Relaxed structures: Cs5AuO2Se

In Cs5AuO2Se, one Au atom in 4 was replaced by Zn, Pt or Pb. All runs used one cell of 36 atoms, in which the atoms and the lattice relaxed.

Cs5AuO2Se (P4/mmm), relaxed in r2SCAN (our DFT code):
{"group": "P4/mmm", "cell": {"a": 5.9, "c": 9.697}, "sites": [["Au", "1b", 0, 0, 0.5], ["Cs", "1a", 0, 0, 0], ["Cs", "4i", 0, 0.5, 0.2587], ["O", "2g", 0, 0, 0.2934], ["Se", "1c", 0.5, 0.5, 0]]}

Cs5AuO2Se (P4/mmm), relaxed in r2SCAN+rVV10 (our DFT code):
{"group": "P4/mmm", "cell": {"a": 5.832, "c": 9.634}, "sites": [["Au", "1b", 0, 0, 0.5], ["Cs", "1a", 0, 0, 0], ["Cs", "4i", 0, 0.5, 0.2588], ["O", "2g", 0, 0, 0.2927], ["Se", "1c", 0.5, 0.5, 0]]}

Zn substituting for Au in Cs5AuO2Se (P4/mmm), 1 in 4, spin-polarized, relaxed in r2SCAN (our DFT code):
{"group": "I4/mmm", "cell": {"a": 11.826, "c": 19.388}, "sites": [["Au", "2b", 0, 0, 0.5], ["Au", "4c", 0, 0.5, 0], ["Cs", "4d", 0, 0.5, 0.25], ["Cs", "4e", 0, 0, 0.2525], ["Cs", "16n", 0, 0.2499, 0.3828], ["Cs", "16n", 0, 0.2546, 0.1229], ["O", "4e", 0, 0, 0.0902], ["O", "4e", 0, 0, 0.3963], ["O", "8g", 0, 0.5, 0.1036], ["Se", "8f", 0.25, 0.25, 0.25], ["Zn", "2a", 0, 0, 0]]}

Zn substituting for Au in Cs5AuO2Se (P4/mmm), 1 in 4, spin-polarized, relaxed in PBEsol (our DFT code):
{"group": "I4/mmm", "cell": {"a": 11.676, "c": 19.114}, "sites": [["Au", "2b", 0, 0, 0.5], ["Au", "4c", 0, 0.5, 0], ["Cs", "4d", 0, 0.5, 0.25], ["Cs", "4e", 0, 0, 0.2526], ["Cs", "16n", 0, 0.25, 0.3819], ["Cs", "16n", 0, 0.2544, 0.1239], ["O", "4e", 0, 0, 0.0915], ["O", "4e", 0, 0, 0.3954], ["O", "8g", 0, 0.5, 0.1045], ["Se", "8f", 0.25, 0.25, 0.25], ["Zn", "2a", 0, 0, 0]]}

Zn substituting for Au in Cs5AuO2Se (P4/mmm), 1 in 4, spin-polarized, relaxed in HSE06 (VASP):
{"group": "I4/mmm", "cell": {"a": 11.863, "c": 19.484}, "sites": [["Au", "2b", 0, 0, 0.5], ["Au", "4c", 0, 0.5, 0], ["Cs", "4d", 0, 0.5, 0.25], ["Cs", "4e", 0, 0, 0.2533], ["Cs", "16n", 0, 0.2501, 0.382], ["Cs", "16n", 0, 0.2548, 0.1238], ["O", "4e", 0, 0, 0.0904], ["O", "4e", 0, 0, 0.3969], ["O", "8g", 0, 0.5, 0.103], ["Se", "8f", 0.25, 0.25, 0.25], ["Zn", "2a", 0, 0, 0]]}

Pt substituting for Au in Cs5AuO2Se (P4/mmm), 1 in 4, spin-polarized, relaxed in r2SCAN (our DFT code):
{"group": "I4/mmm", "cell": {"a": 11.79, "c": 19.368}, "sites": [["Au", "2b", 0, 0, 0.5], ["Au", "4c", 0, 0.5, 0], ["Cs", "4d", 0, 0.5, 0.25], ["Cs", "4e", 0, 0, 0.2504], ["Cs", "16n", 0, 0.2501, 0.1186], ["Cs", "16n", 0, 0.2502, 0.3793], ["O", "4e", 0, 0, 0.1], ["O", "4e", 0, 0, 0.3966], ["O", "8g", 0, 0.5, 0.1033], ["Pt", "2a", 0, 0, 0], ["Se", "8f", 0.25, 0.25, 0.25]]}

Pt substituting for Au in Cs5AuO2Se (P4/mmm), 1 in 4, spin-polarized, relaxed in PBEsol (our DFT code):
{"group": "I4/mmm", "cell": {"a": 11.637, "c": 19.092}, "sites": [["Au", "2b", 0, 0, 0.5], ["Au", "4c", 0, 0.5, 0], ["Cs", "4d", 0, 0.5, 0.25], ["Cs", "4e", 0, 0, 0.2505], ["Cs", "16n", 0, 0.2498, 0.1193], ["Cs", "16n", 0, 0.2502, 0.3782], ["O", "4e", 0, 0, 0.101], ["O", "4e", 0, 0, 0.3957], ["O", "8g", 0, 0.5, 0.1042], ["Pt", "2a", 0, 0, 0], ["Se", "8f", 0.25, 0.25, 0.25]]}

Pt substituting for Au in Cs5AuO2Se (P4/mmm), 1 in 4, spin-polarized, relaxed in HSE06 (VASP):
{"group": "I4/mmm", "cell": {"a": 11.831, "c": 19.43}, "sites": [["Au", "2b", 0, 0, 0.5], ["Au", "4c", 0, 0.5, 0], ["Cs", "4d", 0, 0.5, 0.25], ["Cs", "4e", 0, 0, 0.2505], ["Cs", "16n", 0, 0.2502, 0.3784], ["Cs", "16n", 0, 0.2505, 0.1194], ["O", "4e", 0, 0, 0.0994], ["O", "4e", 0, 0, 0.3969], ["O", "8g", 0, 0.5, 0.1029], ["Pt", "2a", 0, 0, 0], ["Se", "8f", 0.25, 0.25, 0.25]]}

Pb substituting for Au in Cs5AuO2Se (P4/mmm), 1 in 4, spin-polarized, relaxed in r2SCAN (our DFT code):
36
Lattice="0.0005 11.9103 0 -11.7918 -0.0005 0 5.8962 5.9554 9.6747" pbc="T T T"
Cs -5.901 0.376 0.02
Cs -0.005 11.585 0.01
Se -9.029 8.914 0.058
Se -2.773 8.914 0.058
Cs -0.006 3.129 1.988
Cs -5.903 8.914 2.372
Cs -8.853 5.887 2.531
Cs -2.949 5.892 2.53
Cs -8.844 11.903 2.479
Cs -2.957 11.9 2.479
Cs -5.898 2.957 2.736
O -0.005 5.863 2.825
O -5.901 5.953 2.828
Cs -0.002 8.881 2.755
O -5.901 11.861 2.831
O -0.005 11.697 3.091
Au -0.005 5.841 4.836
Au -5.901 5.981 4.836
Au -5.901 11.827 4.836
Pb -0.005 12.94 4.836
O -0.005 11.697 6.581
O -0.005 5.863 6.847
O -5.901 5.953 6.844
O -5.901 11.861 6.842
Cs -0.002 8.881 6.917
Cs -5.897 14.867 6.936
Cs -2.949 5.892 7.142
Cs 2.939 5.887 7.141
Cs -2.957 11.9 7.193
Cs 2.948 11.904 7.193
Cs -5.903 8.914 7.301
Cs -0.006 15.039 7.685
Se -2.773 8.914 9.614
Se 2.763 8.915 9.614
Cs -0.005 11.585 9.662
Cs -5.901 12.286 9.653

Pb substituting for Au in Cs5AuO2Se (P4/mmm), 1 in 4, spin-polarized, relaxed in r2SCAN+rVV10 (our DFT code):
36
Lattice="-0.0003 11.7233 0 -11.6678 0.0003 0 5.8337 5.8615 9.6081" pbc="T T T"
Cs -5.839 0.374 0.015
Cs -0.005 11.4 0.01
Se -8.944 8.771 0.076
Se -2.735 8.77 0.075
Cs -0.006 3.052 1.911
Cs -5.839 8.77 2.34
Cs -8.765 5.772 2.52
Cs -2.913 5.773 2.52
Cs -8.753 11.723 2.459
Cs -2.925 11.722 2.457
Cs -5.837 2.908 2.729
O -0.005 5.755 2.797
O -5.839 5.863 2.8
Cs -0.005 8.749 2.763
O -5.839 11.67 2.803
O -0.006 11.571 3.071
Au -0.005 5.724 4.803
Au -5.839 5.896 4.803
Au -5.839 11.63 4.803
Pb -0.007 12.824 4.803
O -0.006 11.571 6.535
O -0.005 5.755 6.809
O -5.839 5.863 6.806
Cs -0.005 8.749 6.843
O -5.839 11.67 6.803
Cs -5.838 14.631 6.876
Cs -2.913 5.773 7.085
Cs 2.903 5.772 7.086
Cs -2.925 11.722 7.149
Cs 2.914 11.723 7.147
Cs -5.839 8.77 7.265
Cs -0.006 14.776 7.695
Se -2.735 8.77 9.53
Se 2.724 8.771 9.53
Cs -0.005 11.4 9.596
Cs -5.84 12.097 9.591

Pb substituting for Au in Cs5AuO2Se (P4/mmm), 1 in 4, spin-polarized, relaxed in HSE06 (VASP):
36
Lattice="0.0045 11.9913 0 -11.8146 -0.0045 0 5.9096 5.9979 9.6994" pbc="T T T"
Cs -5.913 0.398 0.023
Se -9.047 8.978 0.04
Se -2.772 8.98 0.04
Cs 0 11.637 0.013
Cs -0.005 3.169 2.038
Cs -5.911 8.976 2.35
Cs -8.863 5.948 2.508
Cs -2.957 5.956 2.508
Cs -8.856 11.981 2.481
Cs -2.96 11.978 2.481
Cs -5.908 2.98 2.736
Cs 0.001 8.934 2.749
O -0.003 5.905 2.84
O -5.91 5.994 2.842
O -5.909 11.936 2.844
O -0.002 11.728 3.11
Au -0.003 5.889 4.848
Au -5.91 6.02 4.848
Au -5.909 11.906 4.848
Pb 0 12.963 4.848
O -0.002 11.728 6.587
O -0.003 5.905 6.857
O -5.91 5.994 6.855
Cs 0.001 8.934 6.948
O -5.909 11.936 6.853
Cs -5.903 14.972 6.961
Cs -2.957 5.956 7.189
Cs 2.951 5.953 7.189
Cs -2.96 11.978 7.216
Cs 2.959 11.985 7.216
Cs -5.911 8.976 7.347
Cs 0 15.161 7.659
Se -2.772 8.98 9.657
Se 2.768 8.982 9.657
Cs 0 11.637 9.684
Cs -5.908 12.389 9.674
